Relaxed surfaces of Ba3AlNO3HF (Cmce)

Miller indices refer to the conventional cell with roughly a = 10.4 Å, b = 10.3 Å, c = 11.6 Å. A slab's termination, or an adsorbate's site, needn't be the most stable one. Unless it was free, the lattice is the bulk crystal's, which may come from another functional.

A (111) slab (8 Al, 24 Ba, 8 F, 8 H, 8 N and 24 O atoms), relaxed in r2SCAN+rVV10 with the first 32 atoms held:
80
Lattice="7.2944 0 0 0.0881 13.7085 0 0 0 28.17" pbc="T T F"
Ba 5.944 5.283 12.053
Ba 2.341 12.137 12.053
O 0.793 9.979 12.234
O 4.624 3.002 12.429
Ba 7.109 1.578 12.495
Al 7.153 8.481 12.526
Al 3.569 1.569 12.618
Ba 3.613 8.375 12.587
O 4.508 0.07 12.798
N 0.916 6.978 12.845
Ba 2.307 4.579 13.001
Ba 5.999 11.589 13.099
H 1.508 7.158 13.666
O 6.097 8.933 13.898
O 2.634 1.956 14.094
F 7.162 4.006 14.085
O 4.396 6.057 14.076
F 3.559 10.86 14.085
O 1.021 12.788 14.272
H 5.522 0.855 14.504
Ba 1.12 10.132 15.071
Ba 4.723 3.434 15.169
N 6.114 1.035 15.325
O 2.522 7.943 15.372
Al 3.461 6.443 15.552
Al 7.26 13.24 15.644
Ba 3.505 13.346 15.583
O 2.406 5.01 15.741
Ba 7.216 6.434 15.675
O 6.325 11.742 15.936
Ba 1.086 2.73 16.117
Ba 4.778 9.584 16.117
F 3.768 1.014 8.065
H 6.281 4.929 8.079
O 5.105 9.877 8.527
Ba 1.319 0.541 8.696
O 1.575 3.089 8.662
Ba 4.853 7.454 8.898
N 6.353 4.932 9.106
O 2.545 11.668 9.268
Ba 3.992 3.199 9.474
Al 3.642 10.276 9.47
Al 0.123 3.424 9.579
O 2.66 8.726 9.573
Ba 0.252 10.253 9.629
O 6.496 1.883 9.795
Ba 4.859 13.381 9.923
Ba 1.195 6.546 10.048
H 2.004 1.993 10.823
F 3.583 5.874 10.805
F 7.252 12.7 10.785
O 6.336 7.967 11.001
N 2.564 1.176 11.095
H 5.214 10.012 11.11
N 4.431 10.678 11.139
O 0.666 3.938 11.208
O 6.375 4.252 16.968
N 2.671 10.919 17.002
O 0.765 0.044 17.115
N 4.417 6.85 17.12
H 1.897 11.594 17.062
F 7.176 8.946 17.346
F 3.459 2.255 17.418
H 5.007 6.05 17.376
Ba 5.839 1.391 18.225
Ba 2.281 8.408 18.184
Ba 3.06 4.686 18.528
O 0.637 6.207 18.475
O 4.337 12.923 18.474
Al 6.914 4.678 18.623
Al 3.457 11.367 18.663
Ba 6.844 11.575 18.658
O 4.532 9.937 18.906
N 0.683 3.193 19.044
Ba 5.871 7.604 19.344
Ba 2.058 0.443 19.381
O 5.444 5.146 19.509
O 2.012 11.604 19.635
F 6.928 0.044 20.047
H 0.686 3.036 20.059

A (110) slab (8 Al, 24 Ba, 8 F, 8 H, 8 N and 24 O atoms), relaxed in r2SCAN+rVV10:
80
Lattice="7.2944 0 0 0 11.607 0 0 0 29.9714" pbc="T T F"
H 5.91 9.577 7.562
Ba 6.459 5.869 8.254
Ba 0.762 0.06 8.364
O 0.816 4.067 8.548
N 6.159 9.708 8.544
O 6.031 1.832 8.752
O 1.229 7.678 8.861
F 3.91 5.73 9.366
F 3.2 11.299 9.429
Al 7.148 2.958 9.528
Ba 3.677 8.582 9.642
Al 7.259 8.661 9.596
Ba 3.809 2.931 9.672
N 0.886 1.764 10.52
O 6.195 4.126 10.49
O 6.291 7.443 10.491
Ba 1.311 5.699 10.679
O 0.614 9.896 10.695
Ba 5.743 11.563 10.722
H 1.579 2.3 11.055
H 1.896 8.21 11.555
Ba 4.86 5.791 11.917
Ba 2.213 11.463 11.941
O 4.337 1.739 12.012
N 2.537 7.661 12.139
O 2.557 4.024 12.162
O 4.599 9.825 12.287
Al 3.456 2.834 13.118
F 7.213 5.837 13.149
Ba 7.081 8.715 13.099
F 7.092 0.034 13.173
Ba 7.242 2.903 13.16
Al 3.556 8.746 13.25
O 2.396 1.719 14.022
N 4.549 3.911 14.182
O 4.511 7.567 14.17
O 2.622 9.861 14.281
Ba 4.694 0.085 14.387
Ba 2.28 5.803 14.409
H 5.14 3.313 14.772
H 5.493 9.116 15.199
Ba 1.059 0 15.562
Ba 5.939 5.889 15.585
O 0.717 4.057 15.69
O 6.122 1.763 15.801
N 6.084 9.715 15.789
O 0.943 7.522 15.95
Al 7.077 2.942 16.722
F 3.42 0.034 16.822
F 3.541 5.838 16.798
Ba 3.391 8.706 16.811
Ba 3.552 2.911 16.873
Al 7.177 8.638 16.853
O 6.034 4.022 17.685
N 0.801 1.857 17.833
O 0.782 9.827 17.81
Ba 1.125 5.66 18.03
O 6.296 7.542 17.959
Ba 5.773 11.594 18.055
H 1.443 2.407 18.416
H 1.76 8.104 18.916
Ba 4.89 5.759 19.249
O 2.725 4.093 19.276
Ba 2.027 11.502 19.292
O 4.342 1.64 19.48
N 2.452 7.568 19.451
O 4.438 9.93 19.481
Ba 6.956 2.778 20.329
Ba 6.824 8.734 20.3
Al 3.374 2.858 20.375
Al 3.485 8.761 20.444
F 0.139 5.495 20.543
F 6.723 11.533 20.605
O 2.11 1.874 21.11
O 4.603 7.635 21.219
N 4.474 3.905 21.428
O 2.523 9.87 21.424
Ba 2.577 5.863 21.607
Ba 4.174 0.066 21.717
H 4.724 3.773 22.409

A (111) slab (8 Al, 24 Ba, 8 F, 8 H, 8 N and 24 O atoms), relaxed in r2SCAN+rVV10 with the first 32 atoms held:
80
Lattice="7.2944 0 0 0.0881 13.7085 0 0 0 28.2845" pbc="T T F"
Ba 1.12 10.132 12.04
Ba 4.723 3.434 12.138
N 6.114 1.035 12.294
O 2.522 7.943 12.342
Al 3.461 6.443 12.522
Ba 7.216 6.434 12.644
Al 7.26 13.24 12.614
Ba 3.505 13.346 12.552
O 2.406 5.01 12.71
O 6.325 11.742 12.906
Ba 1.086 2.73 13.086
Ba 4.778 9.584 13.086
O 0.816 0.02 14.043
N 4.519 6.808 14.015
F 3.471 2.066 14.142
F 7.162 8.92 14.142
H 1.919 11.85 14.076
O 6.126 4.112 14.242
H 5.111 5.99 14.209
N 2.511 11.032 14.27
Ba 5.856 1.402 15.198
Ba 2.252 8.256 15.198
O 0.705 6.099 15.379
Ba 7.109 11.406 15.64
O 4.624 12.83 15.575
Ba 3.525 4.494 15.732
Al 7.065 4.6 15.671
Al 3.569 11.397 15.763
O 4.508 9.897 15.943
N 0.828 3.097 15.99
Ba 2.219 0.698 16.146
Ba 5.91 7.708 16.244
H 2.242 1.479 7.511
F 3.485 6.008 8.149
N 2.017 1.337 8.5
O 5.744 8.111 8.512
Ba 5.875 5.573 8.894
Ba 2.257 12.281 9.027
O 0.823 9.986 9.303
O 4.658 2.833 9.466
Ba 3.475 8.229 9.544
Al 7.073 8.518 9.566
Al 3.471 1.512 9.654
Ba 6.959 1.551 9.698
Ba 2.326 4.576 9.851
N 0.723 6.927 9.918
O 4.399 13.619 9.854
Ba 5.986 11.49 10.089
H 1.396 7.149 10.661
F 7.182 3.943 10.892
F 3.555 10.862 10.885
O 4.369 6.032 11.022
O 6.204 9.073 11.074
O 0.893 12.818 11.116
O 2.698 1.89 11.236
H 5.437 0.836 11.552
H 1.499 3.273 16.743
O 4.228 2.123 17.031
O 6.077 5.038 17.111
O 0.826 8.915 17.211
F 7.06 0.117 17.312
O 2.732 11.794 17.331
F 3.467 7.016 17.432
H 5.583 10.839 17.725
Ba 1.041 6.289 18.274
Ba 4.752 13.392 18.345
O 2.739 4.157 18.405
N 6.254 11.024 18.48
Al 3.461 2.53 18.615
Ba 3.492 9.477 18.558
Ba 7.305 2.704 18.722
Al 7.244 9.411 18.729
O 2.243 1.204 18.788
O 6.16 7.992 18.941
Ba 4.874 5.51 19.331
Ba 1.096 12.378 19.263
N 4.906 2.362 19.744
O 1.323 9.909 19.74
F 7.214 4.909 20.07
H 4.701 2.329 20.746

A (010) slab (8 Al, 24 Ba, 8 F, 8 H, 8 N and 24 O atoms), relaxed in r2SCAN+rVV10:
80
Lattice="10.378 0 0 0 11.607 0 0 0 26.0534" pbc="T T F"
F 8 0.201 7.938
F 2.811 5.602 7.938
Ba 7.667 2.719 8.347
Ba 2.478 3.084 8.347
H 0.585 7.788 8.328
H 5.774 9.623 8.328
Ba 5.011 6.531 8.639
Ba 10.2 10.879 8.639
O 4.841 2.067 8.837
O 10.03 3.736 8.837
N 10.253 7.997 9.028
N 5.064 9.413 9.028
O 1.168 1.455 9.88
O 6.357 4.349 9.88
Al 10.258 2.7 10.245
Al 5.068 3.104 10.245
Ba 8.613 5.98 10.272
Ba 3.424 11.43 10.272
Ba 1.752 6.008 10.426
Ba 6.941 11.403 10.426
O 8.784 1.719 10.512
O 3.595 4.084 10.512
Al 5.209 8.627 10.666
Al 0.02 8.783 10.666
O 3.88 7.423 10.758
O 9.069 9.987 10.758
O 6.623 7.574 10.91
O 1.434 9.837 10.91
N 5.375 1.916 11.666
N 0.186 3.887 11.666
O 10.21 7.542 11.894
O 5.021 9.869 11.894
Ba 0.034 0.084 12.215
Ba 5.223 5.72 12.215
H 5.282 2.41 12.561
H 0.093 3.394 12.561
F 2.626 0.197 12.936
F 7.815 5.606 12.936
Ba 7.872 2.816 12.969
Ba 2.683 2.987 12.969
F 2.626 6.001 13.117
Ba 7.872 8.62 13.084
Ba 2.683 8.791 13.084
F 7.815 11.41 13.117
H 5.282 8.213 13.493
H 0.093 9.197 13.493
Ba 0.034 5.887 13.839
Ba 5.223 11.523 13.839
O 10.21 1.738 14.16
O 5.021 4.065 14.16
N 5.375 7.72 14.388
N 0.186 9.691 14.388
O 6.623 1.77 15.143
O 1.434 4.033 15.143
O 3.88 1.62 15.295
O 9.069 4.184 15.295
Al 5.209 2.824 15.387
Al 0.02 2.98 15.387
O 8.784 7.523 15.542
O 3.595 9.888 15.542
Ba 1.752 0.204 15.627
Ba 6.941 5.599 15.627
Ba 8.613 0.177 15.781
Ba 3.424 5.627 15.781
Al 10.258 8.503 15.808
Al 5.068 8.907 15.808
O 1.168 7.258 16.173
O 6.357 10.152 16.173
N 10.253 2.194 17.025
N 5.064 3.61 17.025
O 4.841 7.871 17.216
O 10.03 9.54 17.216
Ba 5.011 0.728 17.414
Ba 10.2 5.076 17.414
H 0.585 1.984 17.725
H 5.774 3.819 17.725
Ba 7.667 8.523 17.707
Ba 2.478 8.888 17.707
F 8 6.005 18.115
F 2.811 11.405 18.115

A (101) slab (12 Al, 36 Ba, 12 F, 12 H, 12 N and 36 O atoms), relaxed in r2SCAN+rVV10:
120
Lattice="10.2534 0 0 0 15.57 0 0 0 27.4817" pbc="T T F"
H 8.178 7.288 7.793
H 2.077 14.553 7.794
F 2.593 10.465 8.147
O 9.51 12.357 8.14
F 2.472 2.749 8.224
O 9.644 4.594 8.221
Al 10.175 6.21 8.359
N 8.936 7.533 8.442
Al 10.055 13.956 8.365
Ba 0.108 10.061 8.536
Ba 0.039 2.201 8.577
N 1.423 14.729 8.562
O 1.434 6.789 8.959
O 8.855 15.028 8.988
Ba 3.375 8.517 9.727
Ba 3.273 12.514 9.692
Ba 6.813 0.744 9.82
Ba 3.372 0.872 9.805
Ba 2.969 4.754 9.815
Ba 7.246 4.829 9.781
O 5.187 6.529 9.854
Ba 6.846 8.662 9.872
O 5.181 14.295 9.882
O 5.313 3.057 9.981
O 5.301 10.852 10.01
Ba 7.47 12.625 9.952
O 1.419 2.106 11.007
N 8.862 2.31 11.004
O 8.815 9.96 10.965
N 1.382 10.016 11.086
Ba 0.057 7.505 11.314
Ba 0.016 15.286 11.321
H 8.031 2.767 11.399
H 2.222 10.527 11.385
O 9.958 12.642 11.533
O 0.313 4.859 11.569
F 7.717 6.909 11.698
Al 5.205 2.955 11.761
Al 0.142 3.101 11.78
Al 5.169 10.74 11.788
Al 10.117 10.881 11.786
F 2.604 14.771 11.802
F 7.692 14.808 11.927
F 2.607 7.041 11.954
O 5.285 1.211 12.076
H 2.839 3.4 12.092
O 5.046 8.994 12.072
H 7.469 11.207 12.181
O 3.772 11.642 12.421
N 3.7 3.803 12.48
O 6.542 3.853 12.507
Ba 5.149 6.416 12.461
Ba 5.138 14.21 12.499
N 6.616 11.578 12.618
O 0.188 2.945 13.567
Ba 8.564 5.1 13.603
O 10.048 10.756 13.576
Ba 1.753 12.895 13.615
Ba 2.529 1.301 13.741
Ba 7.63 1.301 13.741
Ba 2.697 9.086 13.741
Ba 7.751 9.086 13.741
Ba 1.753 5.278 13.867
O 10.048 7.417 13.905
Ba 8.564 13.073 13.879
O 0.188 15.228 13.914
N 6.616 6.594 14.864
Ba 5.138 3.963 14.983
Ba 5.149 11.757 15.021
O 6.542 14.32 14.975
N 3.7 14.369 15.001
O 3.772 6.531 15.061
H 7.469 6.966 15.301
O 5.285 1.392 15.405
O 5.046 9.179 15.41
H 2.839 14.772 15.39
F 2.607 11.131 15.527
F 7.692 3.365 15.555
F 2.604 3.402 15.68
Al 10.117 7.291 15.696
Al 5.169 7.433 15.693
Al 0.142 15.072 15.702
Al 5.205 15.218 15.721
F 7.717 11.264 15.783
O 9.958 5.531 15.949
O 0.313 13.314 15.912
H 2.222 7.646 16.096
H 8.031 15.405 16.082
Ba 0.016 2.887 16.161
Ba 0.057 10.668 16.168
N 1.382 8.157 16.395
N 8.862 0.293 16.477
O 1.419 0.497 16.474
O 8.815 8.213 16.517
Ba 7.47 5.548 17.53
O 5.301 7.321 17.472
O 5.313 15.116 17.501
O 5.181 3.878 17.6
Ba 6.846 9.511 17.61
O 5.187 11.644 17.628
Ba 3.372 1.731 17.677
Ba 6.813 1.859 17.662
Ba 7.246 13.344 17.7
Ba 2.969 13.419 17.667
Ba 3.273 5.659 17.789
Ba 3.375 9.656 17.754
O 8.855 3.145 18.494
O 1.434 11.384 18.523
Ba 0.039 0.402 18.904
N 1.423 3.444 18.92
Ba 0.108 8.112 18.946
N 8.936 10.64 19.04
Al 10.055 4.217 19.117
Al 10.175 11.963 19.122
O 9.51 5.816 19.341
F 2.593 7.708 19.334
O 9.644 13.578 19.261
F 2.472 15.424 19.257
H 2.077 3.62 19.688
H 8.178 10.884 19.689

A (001) slab (4 Al, 12 Ba, 4 F, 4 H, 4 N and 12 O atoms), relaxed in r2SCAN+rVV10 with the first 14 atoms held:
40
Lattice="7.2944 0 0 -0.0881 7.2939 0 0 0 27.407" pbc="T T F"
N 6.202 6.278 11.847
O 0.993 1.005 11.918
O 4.712 2.779 11.972
O 2.722 4.746 11.972
Ba 2.395 2.425 13.611
F 3.647 0 13.703
Ba 6.032 1.247 13.703
F -0.044 3.647 13.703
Ba 1.174 6.046 13.703
Ba 4.811 4.869 13.795
O 4.484 2.548 15.435
O 2.494 4.514 15.435
O 6.214 6.289 15.489
N 1.004 1.016 15.559
F 4.007 7.248 7.741
Ba 4.613 2.379 8.2
Ba 6.24 6.152 8.2
O 6.299 1.006 9.55
N 2.686 2.63 9.731
O 4.832 4.527 9.683
O 0.844 6.273 9.732
H 1.99 1.999 10.123
Ba 3.241 7.032 10.549
Al 7.288 0.098 10.765
Ba 0.092 3.722 10.888
Al 3.705 3.698 10.864
H 5.583 5.699 11.271
H 1.557 1.641 16.157
Al 3.489 3.573 16.55
Ba 3.77 0.092 16.564
Al -0.083 7.202 16.642
Ba 6.955 3.533 16.716
H 5.158 5.346 17.328
O 6.306 0.958 17.702
O 2.421 2.681 17.731
N 4.442 4.709 17.669
O 1.044 6.398 17.823
Ba 2.394 4.767 19.181
Ba 0.752 1.164 19.295
F 0.239 3.546 19.716

A (001) slab (4 Al, 12 Ba, 4 F, 4 H, 4 N and 12 O atoms), relaxed in r2SCAN+rVV10:
40
Lattice="7.2944 0 0 -0.0881 7.2939 0 0 0 27.407" pbc="T T F"
H 5.311 6.139 7.718
Ba -0.007 3.166 8.045
N 5.37 5.227 8.165
Al 4.006 4.1 8.313
O 2.338 4.311 8.679
O 4.723 2.733 9.091
O 0.693 1.121 9.337
Ba 1.319 6.156 10.47
Ba 2.464 2.356 10.668
F -0.005 3.809 10.72
Ba 6.047 1.293 10.901
Ba 4.932 4.949 11.079
F 3.626 7.227 11.091
O 2.564 4.455 12.468
O 6.448 6.325 12.519
O 4.726 2.733 12.579
N 1.019 1.222 12.7
H 1.698 1.746 13.261
Ba 0.121 3.821 13.582
Al 0.067 0.029 13.748
Al 3.67 3.676 13.659
Ba 3.812 0.174 13.825
H 5.301 5.393 14.146
N 4.622 4.869 14.707
O 1.035 6.38 14.827
O 6.255 0.808 14.939
O 2.845 2.678 14.888
Ba 1.329 1.302 16.328
F 0.023 3.58 16.316
Ba 2.356 4.94 16.506
F 3.686 0.162 16.687
Ba 6.067 6.003 16.739
Ba 5.011 2.509 16.937
O 4.296 4.768 18.069
O 1.031 6.379 18.316
O 6.029 0.664 18.728
Al 0.402 0.453 19.094
N 1.767 1.58 19.242
Ba 3.597 6.812 19.362
H 1.707 2.492 19.689

A (111) slab (12 Al, 36 Ba, 12 F, 12 H, 12 N and 36 O atoms), relaxed in r2SCAN+rVV10 with the first 48 atoms held:
120
Lattice="7.2944 0 0 0.0881 13.7085 0 0 0 34.4602" pbc="T T F"
O 0.816 0.02 14.043
N 4.519 6.808 14.015
F 3.471 2.066 14.142
F 7.162 8.92 14.142
H 1.919 11.85 14.076
O 6.126 4.112 14.242
H 5.111 5.99 14.209
N 2.511 11.032 14.27
Ba 5.856 1.402 15.198
Ba 2.252 8.256 15.198
O 0.705 6.099 15.379
Ba 7.109 11.406 15.64
O 4.624 12.83 15.575
Ba 3.525 4.494 15.732
Al 7.065 4.6 15.671
Al 3.569 11.397 15.763
O 4.508 9.897 15.943
N 0.828 3.097 15.99
Ba 2.219 0.698 16.146
Ba 5.91 7.708 16.244
H 1.42 3.277 16.811
O 6.009 5.052 17.044
F 7.074 0.125 17.23
O 4.308 2.176 17.221
F 3.471 6.98 17.23
O 2.634 11.784 17.239
O 0.933 8.907 17.417
H 5.522 10.682 17.649
Ba 1.031 6.251 18.216
Ba 4.723 13.261 18.314
O 2.434 4.062 18.517
N 6.114 10.863 18.47
Al 3.373 2.562 18.697
Ba 3.417 9.465 18.728
Ba 7.128 2.553 18.82
Al 7.172 9.359 18.789
O 2.318 1.129 18.886
O 6.237 7.861 19.081
Ba 4.689 5.703 19.262
Ba 1.086 12.557 19.262
N 4.431 2.927 20.191
O 0.816 9.847 20.219
F 7.074 5.039 20.318
H 1.831 7.969 20.251
F 3.471 11.893 20.318
O 6.037 0.231 20.417
H 5.023 2.109 20.384
N 2.423 7.151 20.445
H 2.266 1.491 7.534
F 3.499 6.015 8.125
N 2.032 1.357 8.522
O 5.751 8.147 8.542
Ba 5.882 5.586 8.876
Ba 2.269 12.3 9.061
O 0.854 9.978 9.331
O 4.674 2.839 9.473
Ba 3.464 8.234 9.519
Al 7.097 8.517 9.589
Al 3.489 1.518 9.68
Ba 6.975 1.545 9.727
Ba 2.326 4.561 9.811
N 0.741 6.91 9.886
O 4.415 13.626 9.886
Ba 5.996 11.477 10.112
H 1.418 7.106 10.632
F 7.186 3.961 10.875
F 3.574 10.828 10.879
O 4.39 6.058 11.012
O 6.277 9.024 11.137
O 0.862 12.861 11.101
O 2.716 1.913 11.253
H 5.435 0.912 11.602
Ba 4.72 3.493 12.114
Ba 1.178 10.128 12.057
O 2.53 7.944 12.346
N 6.102 1.079 12.361
Al 3.457 6.443 12.504
O 2.405 5.009 12.632
Ba 7.19 6.483 12.6
Al 7.233 13.269 12.61
Ba 3.556 13.378 12.619
O 6.273 11.787 12.831
Ba 1.102 2.797 13.095
Ba 4.771 9.566 13.096
Ba 2.159 4.339 21.359
Ba 5.858 11.205 21.354
O 0.653 2.19 21.616
Ba 6.993 7.461 21.81
O 4.548 8.945 21.806
Ba 3.439 0.578 21.922
Al 7.001 0.7 21.85
Al 3.494 7.519 21.955
O 4.418 6.016 22.126
N 0.837 12.894 22.116
Ba 2.189 10.486 22.307
Ba 5.82 3.793 22.43
H 1.498 13.046 22.883
O 4.212 11.938 23.192
O 6.01 1.122 23.295
O 0.704 5.043 23.35
O 2.648 7.898 23.521
F 7.056 9.94 23.498
F 3.38 3.125 23.608
H 5.486 6.967 23.916
Ba 0.961 2.403 24.471
Ba 4.66 9.513 24.524
O 2.634 0.265 24.563
Ba 3.418 5.586 24.735
N 6.157 7.132 24.675
Al 3.448 12.349 24.775
Al 7.15 5.518 24.891
Ba 7.302 12.523 24.881
O 2.237 11.022 24.962
O 6.073 4.094 25.107
Ba 1.01 8.479 25.439
Ba 4.787 1.596 25.512
O 1.239 5.993 25.898
N 4.897 12.219 25.906
F 7.129 1.009 26.251
H 4.698 12.179 26.908
